Relaxed structures from a DFT study of rutile TiO2 with 1 Al for Ti and 1 F for O in 8 formula units; lowest arrangement found, (101) film clamped to the lattice of SnO2

They can include metastable forms, forms that only their symmetry keeps from distorting, and reference structures, such as a clean host or a free molecule. Many lattices were held, and may come from another functional. Learned potentials proposed many of the starting structures, and made any amorphous part.

A crystal, started in the rutile structure (1 Al, 1 F, 15 O and 7 Ti atoms), loosely relaxed in PBEsol while clamped as a (101) film:
24
Lattice="4.8035 4.8258 -0.3022 4.7234 -4.7122 -0.3087 -4.7567 -0.0946 -5.5002" pbc="T T T"
F 3.23 -1.566 -5.88
Ti 0.021 0.085 -5.79
O -1.459 -1.566 -5.662
O -3.217 1.389 -5.567
Ti -4.465 0.057 -5.497
O 3.878 0.905 -4.622
Ti 2.571 2.37 -4.624
Al 2.36 -2.441 -4.472
O 0.934 -0.994 -4.357
O 0.949 3.791 -4.375
O -0.878 0.845 -4.316
Ti 4.608 -0.211 -3.225
O 3.303 -1.523 -3.132
O 3.339 3.264 -3.065
O 1.494 -3.315 -3.045
O 1.452 1.408 -2.951
Ti 0.04 -0.212 -2.932
O 5.701 -0.91 -1.791
O 3.813 -3.878 -1.667
Ti 2.397 -2.621 -1.681
O 3.849 0.892 -1.721
Ti 2.28 2.37 -1.73
O 0.928 -0.929 -1.439
O 6.25 1.498 -0.411

A crystal, started in the rutile structure (1 Al, 1 F, 15 O and 7 Ti atoms), relaxed in PBEsol while clamped as a (101) film:
24
Lattice="4.7983 4.8253 -0.2981 4.7181 -4.7127 -0.3046 -4.741 -0.093 -5.5125" pbc="T T T"
O 1.484 -3.316 -5.868
F 3.225 -1.548 -5.856
O 1.455 1.378 -5.86
Ti 0.137 0.033 -5.805
O -1.488 -1.609 -5.665
O 3.867 0.92 -4.598
Ti 2.514 2.236 -4.586
Al 2.362 -2.457 -4.454
O 0.966 3.836 -4.371
O 0.885 -1.007 -4.335
O -0.932 0.837 -4.273
Ti 4.966 0.06 -3.243
O 3.26 -1.526 -3.102
O 1.439 -3.358 -3.002
Ti -0.13 -0.208 -2.951
O 1.484 1.434 -2.985
O 3.314 3.264 -3.039
O 3.806 -3.852 -1.672
Ti 2.515 -2.337 -1.689
O 5.673 -0.876 -1.736
O 3.823 0.94 -1.66
Ti 2.39 2.228 -1.694
O 0.93 -0.923 -1.437
Ti 0.255 0.134 -0.058

A crystal, started in the rutile structure (1 Al, 1 F, 15 O and 7 Ti atoms), relaxed in r2SCAN+rVV10 while clamped as a (101) film:
24
Lattice="4.7638 4.7946 -0.2787 4.6922 -4.6997 -0.2828 -4.6926 -0.0735 -5.5555" pbc="T T T"
O 1.494 -3.295 -5.875
F 3.242 -1.532 -5.86
O 1.462 1.384 -5.879
Ti 0.136 0.037 -5.818
O -1.443 -1.579 -5.698
O 3.852 0.91 -4.602
Ti 2.502 2.257 -4.599
Al 2.36 -2.435 -4.46
O 0.913 -0.998 -4.354
O 0.976 3.81 -4.384
O -0.911 0.846 -4.299
Ti 4.919 0.043 -3.223
O 3.261 -1.517 -3.104
O 1.441 -3.338 -3.013
Ti -0.093 -0.184 -2.957
O 1.47 1.42 -2.982
O 3.307 3.248 -3.039
O 3.786 -3.844 -1.659
Ti 2.493 -2.33 -1.691
O 5.657 -0.891 -1.724
O 3.805 0.924 -1.655
Ti 2.361 2.232 -1.688
O 0.932 -0.926 -1.437
Ti 0.235 0.127 -0.04

A crystal, started in the rutile structure (1 Al, 1 F, 15 O and 7 Ti atoms), relaxed in LDA while clamped as a (101) film:
24
Lattice="4.7275 4.7645 -0.2994 4.6645 -4.6845 -0.3042 -4.6422 -0.0602 -5.4738" pbc="T T T"
O 1.505 -3.274 -5.829
F 3.248 -1.521 -5.824
Ti 0.147 0.033 -5.775
O 1.469 1.383 -5.834
O -1.408 -1.559 -5.619
O 3.837 0.903 -4.575
Ti 2.492 2.256 -4.561
Al 2.365 -2.424 -4.425
O 0.925 -0.991 -4.304
O -0.893 0.849 -4.251
O 0.983 3.788 -4.336
Ti 4.872 0.022 -3.225
O 3.264 -1.502 -3.078
O 1.438 -3.324 -2.977
O 1.457 1.407 -2.966
O 3.291 3.23 -3.012
Ti -0.06 -0.168 -2.936
O 3.768 -3.823 -1.663
Ti 2.475 -2.332 -1.683
O 5.622 -0.899 -1.722
O 3.774 0.911 -1.659
Ti 2.351 2.232 -1.686
O 0.94 -0.92 -1.42
Ti 0.231 0.127 -0.047
